Relaxed structures from a DFT study of a single Ru adatom at an A step (with a square microfacet), with Al in every third site of its edge, of Ru(0001)

They can include metastable forms and reference structures, such as a clean host or a free molecule. Learned potentials proposed many of the starting structures, and made any amorphous part.

A clean slab (AlRu107, net moment 0.4 μB), relaxed in r2SCAN+rVV10 with the first 54 atoms held:
108
Lattice="8.0898 0 0 0 19.1606 0 0 0 24.5" pbc="T T F"
Ru 0 9.274 2
Ru 2.697 9.274 2
Ru 5.393 9.274 2
Ru 1.348 0.453 2.173
Ru 4.045 0.453 2.173
Ru 6.742 0.453 2.173
Ru 1.348 11.552 2.518
Ru 4.045 11.552 2.518
Ru 6.742 11.552 2.518
Ru 0 2.73 2.691
Ru 2.697 2.73 2.691
Ru 5.393 2.73 2.691
Ru 0 13.829 3.037
Ru 2.697 13.829 3.037
Ru 5.393 13.829 3.037
Ru 1.348 5.007 3.21
Ru 4.045 5.007 3.21
Ru 6.742 5.007 3.21
Ru 1.348 16.106 3.555
Ru 4.045 16.106 3.555
Ru 6.742 16.106 3.555
Ru 0 7.284 3.728
Ru 2.697 7.284 3.728
Ru 5.393 7.284 3.728
Ru 0 18.383 4.073
Ru 2.697 18.383 4.073
Ru 5.393 18.383 4.073
Ru 1.348 9.561 4.246
Ru 4.045 9.561 4.246
Ru 6.742 9.561 4.246
Ru 1.348 1.499 4.592
Ru 4.045 1.499 4.592
Ru 6.742 1.499 4.592
Ru 0 11.838 4.765
Ru 2.697 11.838 4.765
Ru 5.393 11.838 4.765
Ru 0 3.776 5.11
Ru 2.697 3.776 5.11
Ru 5.393 3.776 5.11
Ru 1.348 14.116 5.283
Ru 4.045 14.116 5.283
Ru 6.742 14.116 5.283
Ru 1.348 6.053 5.629
Ru 4.045 6.053 5.629
Ru 6.742 6.053 5.629
Ru 0 16.393 5.801
Ru 2.697 16.393 5.801
Ru 5.393 16.393 5.801
Ru 0 8.33 6.147
Ru 2.697 8.33 6.147
Ru 5.393 8.33 6.147
Ru 1.348 18.67 6.32
Ru 4.045 18.67 6.32
Ru 6.742 18.67 6.32
Ru 1.348 10.618 6.661
Ru 4.045 10.617 6.661
Ru 6.742 10.618 6.662
Ru 5.397 1.807 6.832
Ru 8.086 1.807 6.832
Ru 2.696 1.801 6.86
Ru 0 12.896 7.179
Ru 2.696 12.894 7.18
Ru 5.393 12.896 7.179
Ru 1.342 4.07 7.358
Ru 4.051 4.069 7.358
Ru 6.742 4.065 7.356
Ru 1.347 15.169 7.71
Ru 4.045 15.169 7.71
Ru 6.741 15.171 7.71
Ru 0.003 6.344 7.881
Ru 2.696 6.34 7.882
Ru 5.391 6.344 7.882
Ru 0 17.437 8.206
Ru 2.696 17.441 8.209
Ru 5.393 17.437 8.206
Ru 1.348 8.614 8.388
Ru 4.046 8.614 8.389
Ru 6.742 8.614 8.387
Ru 1.352 0.566 8.705
Ru 4.041 0.566 8.705
Ru 6.742 0.566 8.722
Ru 0.003 10.937 8.942
Ru 2.697 10.927 8.934
Ru 5.39 10.936 8.94
Ru 2.696 2.882 9.254
Ru 5.395 2.881 9.253
Ru 8.089 2.881 9.253
Ru 1.345 13.186 9.363
Ru 4.048 13.186 9.363
Ru 6.742 13.165 9.362
Ru 1.343 5.117 9.709
Ru 4.051 5.118 9.708
Ru 6.741 5.111 9.704
Ru 0.01 15.47 9.871
Ru 2.696 15.454 9.882
Ru 5.383 15.471 9.871
Ru 0.001 7.433 10.21
Ru 2.697 7.431 10.213
Ru 5.392 7.432 10.21
Ru 1.313 17.692 10.379
Ru 4.08 17.691 10.379
Ru 6.742 17.794 10.386
Ru 1.349 9.588 10.686
Ru 4.044 9.588 10.687
Ru 6.742 9.589 10.687
Al 2.697 0.731 10.933
Ru 5.402 0.776 10.858
Ru 8.081 0.775 10.859

A clean slab (AlRu107), relaxed in PBEsol with the first 54 atoms held:
108
Lattice="8.0733 0 0 0 19.1215 0 0 0 24.45" pbc="T T F"
Ru 0 9.256 1.996
Ru 2.691 9.256 1.996
Ru 5.382 9.256 1.996
Ru 1.346 0.452 2.168
Ru 4.037 0.452 2.168
Ru 6.728 0.452 2.168
Ru 1.346 11.528 2.513
Ru 4.037 11.528 2.513
Ru 6.728 11.528 2.513
Ru 0 2.725 2.686
Ru 2.691 2.725 2.686
Ru 5.382 2.725 2.686
Ru 0 13.8 3.03
Ru 2.691 13.8 3.03
Ru 5.382 13.8 3.03
Ru 1.346 4.997 3.203
Ru 4.037 4.997 3.203
Ru 6.728 4.997 3.203
Ru 1.346 16.073 3.548
Ru 4.037 16.073 3.548
Ru 6.728 16.073 3.548
Ru 0 7.269 3.72
Ru 2.691 7.269 3.72
Ru 5.382 7.269 3.72
Ru 0 18.345 4.065
Ru 2.691 18.345 4.065
Ru 5.382 18.345 4.065
Ru 1.346 9.542 4.238
Ru 4.037 9.542 4.238
Ru 6.728 9.542 4.238
Ru 1.346 1.496 4.582
Ru 4.037 1.496 4.582
Ru 6.728 1.496 4.582
Ru 0 11.814 4.755
Ru 2.691 11.814 4.755
Ru 5.382 11.814 4.755
Ru 0 3.769 5.1
Ru 2.691 3.769 5.1
Ru 5.382 3.769 5.1
Ru 1.346 14.087 5.272
Ru 4.037 14.087 5.272
Ru 6.728 14.087 5.272
Ru 1.346 6.041 5.617
Ru 4.037 6.041 5.617
Ru 6.728 6.041 5.617
Ru 0 16.359 5.79
Ru 2.691 16.359 5.79
Ru 5.382 16.359 5.79
Ru 0 8.313 6.135
Ru 2.691 8.313 6.135
Ru 5.382 8.313 6.135
Ru 1.346 18.632 6.307
Ru 4.037 18.632 6.307
Ru 6.728 18.632 6.307
Ru 1.345 10.595 6.648
Ru 4.037 10.595 6.648
Ru 6.728 10.596 6.648
Ru 2.691 1.795 6.847
Ru 5.386 1.803 6.819
Ru 8.069 1.803 6.819
Ru 0 12.869 7.167
Ru 2.691 12.866 7.168
Ru 5.382 12.869 7.167
Ru 1.339 4.06 7.344
Ru 4.043 4.06 7.344
Ru 6.728 4.056 7.344
Ru 1.345 15.136 7.694
Ru 4.037 15.136 7.694
Ru 6.728 15.138 7.695
Ru 0.002 6.329 7.866
Ru 2.691 6.325 7.869
Ru 5.38 6.329 7.866
Ru 0.001 17.4 8.19
Ru 2.691 17.406 8.194
Ru 5.381 17.4 8.19
Ru 1.345 8.596 8.372
Ru 4.037 8.596 8.372
Ru 6.728 8.596 8.371
Ru 1.349 0.564 8.69
Ru 4.034 0.564 8.69
Ru 6.728 0.563 8.7
Ru 0.003 10.912 8.924
Ru 2.691 10.903 8.916
Ru 5.379 10.912 8.924
Ru -0.001 2.869 9.24
Ru 2.691 2.874 9.235
Ru 5.383 2.869 9.24
Ru 6.728 13.142 9.348
Ru 1.344 13.161 9.35
Ru 4.039 13.161 9.35
Ru 1.341 5.107 9.691
Ru 4.042 5.107 9.691
Ru 6.728 5.102 9.688
Ru 0.01 15.437 9.853
Ru 2.691 15.421 9.864
Ru 5.372 15.437 9.853
Ru 0.001 7.411 10.191
Ru 2.691 7.409 10.195
Ru 5.381 7.411 10.191
Ru 1.31 17.656 10.36
Ru 4.073 17.656 10.36
Ru 6.728 17.749 10.365
Ru 1.346 9.564 10.665
Ru 4.037 9.564 10.665
Ru 6.728 9.565 10.666
Ru 5.403 0.766 10.832
Ru 8.053 0.766 10.832
Al 2.691 0.734 10.918

A clean slab (AlRu107), relaxed in RPBE with the first 54 atoms held:
108
Lattice="8.2032 0 0 0 19.4292 0 0 0 24.8435" pbc="T T F"
Ru 0 9.405 2.028
Ru 2.734 9.405 2.028
Ru 5.469 9.405 2.028
Ru 1.367 0.46 2.203
Ru 4.102 0.46 2.203
Ru 6.836 0.46 2.203
Ru 1.367 11.714 2.554
Ru 4.102 11.714 2.554
Ru 6.836 11.714 2.554
Ru 0 2.769 2.729
Ru 2.734 2.769 2.729
Ru 5.469 2.769 2.729
Ru 0 14.023 3.079
Ru 2.734 14.023 3.079
Ru 5.469 14.023 3.079
Ru 1.367 5.077 3.255
Ru 4.102 5.077 3.255
Ru 6.836 5.077 3.255
Ru 1.367 16.331 3.605
Ru 4.102 16.331 3.605
Ru 6.836 16.331 3.605
Ru 0 7.386 3.78
Ru 2.734 7.386 3.78
Ru 5.469 7.386 3.78
Ru 0 18.64 4.131
Ru 2.734 18.64 4.131
Ru 5.469 18.64 4.131
Ru 1.367 9.695 4.306
Ru 4.102 9.695 4.306
Ru 6.836 9.695 4.306
Ru 1.367 1.52 4.656
Ru 4.102 1.52 4.656
Ru 6.836 1.52 4.656
Ru 0 12.005 4.832
Ru 2.734 12.005 4.832
Ru 5.469 12.005 4.832
Ru 0 3.829 5.182
Ru 2.734 3.829 5.182
Ru 5.469 3.829 5.182
Ru 1.367 14.313 5.357
Ru 4.102 14.313 5.357
Ru 6.836 14.313 5.357
Ru 1.367 6.138 5.707
Ru 4.102 6.138 5.707
Ru 6.836 6.138 5.707
Ru 0 16.622 5.883
Ru 2.734 16.622 5.883
Ru 5.469 16.622 5.883
Ru 0 8.447 6.233
Ru 2.734 8.447 6.233
Ru 5.469 8.447 6.233
Ru 1.367 18.931 6.408
Ru 4.102 18.931 6.408
Ru 6.836 18.931 6.408
Ru 1.367 10.767 6.752
Ru 4.102 10.767 6.752
Ru 6.836 10.767 6.752
Ru 5.473 1.832 6.926
Ru 8.199 1.832 6.926
Ru 2.734 1.823 6.956
Ru 0 13.076 7.28
Ru 2.734 13.073 7.282
Ru 5.468 13.076 7.28
Ru 1.361 4.127 7.46
Ru 4.108 4.127 7.46
Ru 6.836 4.122 7.46
Ru 1.367 15.382 7.818
Ru 4.102 15.382 7.818
Ru 6.836 15.383 7.818
Ru 0.002 6.432 7.992
Ru 2.734 6.428 7.994
Ru 5.466 6.432 7.992
Ru 0 17.681 8.32
Ru 2.734 17.686 8.324
Ru 5.468 17.681 8.32
Ru 1.367 8.734 8.506
Ru 4.102 8.734 8.506
Ru 6.836 8.734 8.505
Ru 1.368 0.575 8.827
Ru 4.101 0.575 8.827
Ru 6.836 0.576 8.847
Ru 0.003 11.088 9.064
Ru 2.734 11.078 9.055
Ru 5.466 11.088 9.064
Ru -0.001 2.918 9.377
Ru 2.734 2.923 9.378
Ru 5.47 2.918 9.377
Ru 1.365 13.373 9.491
Ru 4.104 13.373 9.491
Ru 6.836 13.352 9.489
Ru 1.362 5.19 9.841
Ru 4.107 5.19 9.841
Ru 6.836 5.183 9.837
Ru 0.011 15.687 10.006
Ru 2.734 15.671 10.017
Ru 5.457 15.687 10.006
Ru 0.002 7.535 10.352
Ru 2.734 7.533 10.355
Ru 5.467 7.535 10.352
Ru 1.329 17.94 10.522
Ru 4.14 17.94 10.522
Ru 6.836 18.043 10.528
Ru 1.367 9.719 10.836
Ru 4.102 9.719 10.836
Ru 6.836 9.72 10.836
Ru 5.48 0.775 11.013
Ru 8.192 0.775 11.013
Al 2.734 0.738 11.073
